Relaxed point defects in Hf2ZrN (P63/mmc)

Each is one defect in a periodic cell, named by the atoms that it adds and removes. Nearby atoms may have rearranged, and its site needn't be the most stable one. Unless it was free, the lattice is the bulk crystal's, which may come from another functional.

One N vacancy (Hf36N17Zr18), relaxed in r2SCAN:
71
Lattice="-9.62 0 0 4.81 -8.3311 0 0 0 15.7222" pbc="T T T"
N -3.193 -5.531 0
N 3.193 -5.531 0
N -4.81 -2.777 0.028
N -1.617 -2.8 0
N 1.617 -2.8 0
N -6.386 0 0
N -3.234 0 0
Hf -1.606 -6.481 1.244
Hf 1.606 -6.481 1.244
Hf 0 -3.7 1.244
Hf -4.81 -6.446 1.304
Hf -6.418 -3.705 1.316
Hf -3.202 -3.705 1.316
Hf -7.988 -0.942 1.304
Hf -4.81 -0.921 1.316
Hf -1.632 -0.942 1.304
Zr -3.194 -7.398 3.923
Zr 0 -7.393 3.918
Zr 3.194 -7.398 3.923
Zr -4.81 -4.631 3.938
Zr -1.593 -4.634 3.918
Zr 1.593 -4.634 3.918
Zr 0 -1.866 3.923
Zr -6.416 -1.85 3.938
Zr -3.204 -1.85 3.938
Hf -4.81 -6.481 6.572
Hf -1.604 -6.48 6.561
Hf 1.604 -6.48 6.561
Hf -6.411 -3.702 6.576
Hf -3.209 -3.702 6.576
Hf 0 -3.702 6.561
Hf -8.017 -0.925 6.572
Hf -4.81 -0.928 6.576
Hf -1.602 -0.925 6.572
N -3.207 -5.555 7.861
N 0 -5.554 7.852
N 3.207 -5.555 7.861
N -4.81 -2.777 7.871
N -1.603 -2.776 7.861
N 1.603 -2.776 7.861
N -6.414 0 7.861
N -3.206 0 7.861
N 0 0 7.861
Hf 0 -7.403 9.147
Hf -1.601 -4.63 9.147
Hf 1.601 -4.63 9.147
Hf -3.208 -7.406 9.151
Hf 3.208 -7.406 9.151
Hf -4.81 -4.63 9.161
Hf -6.414 -1.851 9.161
Hf -3.206 -1.851 9.161
Hf 0 -1.85 9.151
Zr -4.81 -6.465 11.799
Zr -1.606 -6.481 11.784
Zr 1.606 -6.481 11.784
Zr -6.403 -3.697 11.804
Zr -3.217 -3.697 11.804
Zr 0 -3.7 11.784
Zr -8.004 -0.933 11.799
Zr -4.81 -0.938 11.804
Zr -1.616 -0.933 11.799
Hf -3.178 -7.389 14.418
Hf 0 -7.411 14.406
Hf 3.178 -7.389 14.418
Hf -1.608 -4.626 14.406
Hf 1.608 -4.626 14.406
Hf 0 -1.885 14.418
Hf -4.81 -4.631 14.478
Hf -6.416 -1.85 14.478
Hf -3.204 -1.85 14.478
N 0 -5.554 15.694
